Relaxed point defects in NSbBa3 (Pnma)

Each is one defect in a periodic cell, named by the atoms that it adds and removes. Nearby atoms may have rearranged, and its site needn't be the most stable one. Unless it was free, the lattice is the bulk crystal's, which may come from another functional.

Ba in place of one Sb atom (Ba37N12Sb11, charge +4, atomic moments summing to 0.3 μB), relaxed in r2SCAN:
60
Lattice="7.7804 0 -7.7957 0 -11.043 0 -15.5608 0 -7.7957" pbc="T T T"
Sb -7.799 -2.758 -15.464
Ba -6.032 -10.929 -13.893
Ba -5.682 -5.592 -13.745
Ba -8.178 -8.443 -12.053
Sb -3.609 -8.136 -11.984
Sb -3.865 -2.726 -11.771
N -7.593 -0.031 -11.576
Ba -7.372 -2.508 -11.541
Ba -0.048 -2.604 -11.404
N -7.841 -6.815 -10.203
Ba 2.282 -10.843 -10.068
Ba -1.65 -5.799 -9.96
Ba -5.614 -10.347 -9.944
Ba -1.649 -10.485 -9.784
Ba 2.109 -5.583 -9.788
Ba -9.864 -5.234 -9.807
Ba -5.663 -5.873 -9.627
Ba -9.604 -0.39 -9.601
Ba 3.981 -2.669 -8.207
Ba -3.791 -2.451 -8.242
Ba -8.238 -7.846 -7.959
Ba -11.908 -8.32 -7.901
Sb -15.464 -8.128 -7.859
Sb 0.167 -8.134 -7.866
Sb -7.765 -2.933 -7.873
Sb -0.063 -2.782 -7.88
Ba -11.981 -2.678 -7.865
N -11.563 -11.03 -7.77
N -3.891 -0.017 -7.83
N -11.628 -5.548 -7.724
N 4.027 -5.435 -7.65
N 3.917 -0.035 -7.681
Ba 3.886 -8.263 -7.583
Ba -3.701 -8.455 -7.262
N -5.959 -7.277 -7.326
Ba 1.709 -0.14 -6.247
Ba -6.03 -0.448 -6.125
Ba 1.904 -5.189 -5.996
Ba 5.718 -5.291 -5.892
Ba -5.841 -5.185 -5.769
Ba -9.826 -5.124 -5.767
Ba -1.815 -5.295 -5.674
Ba -1.986 -0.309 -5.702
Ba 5.573 -0.293 -5.718
Ba -9.961 -0.107 -5.678
Ba -7.225 -8.254 -4.452
Ba 0.072 -8.269 -4.252
Sb 3.841 -8.166 -3.97
N -0.054 -5.428 -3.961
N -7.617 -10.989 -3.891
N -7.667 -5.599 -3.905
Sb -3.833 -2.736 -3.947
Sb 3.811 -2.748 -3.883
N 0.011 -11.014 -3.846
Sb -3.62 -8.161 -3.742
Ba 0.051 -2.651 -3.497
Ba 2.214 -10.841 -2.375
Ba 1.993 -5.627 -2.15
Ba -1.809 -5.672 -1.867
Ba -1.667 -10.668 -1.786
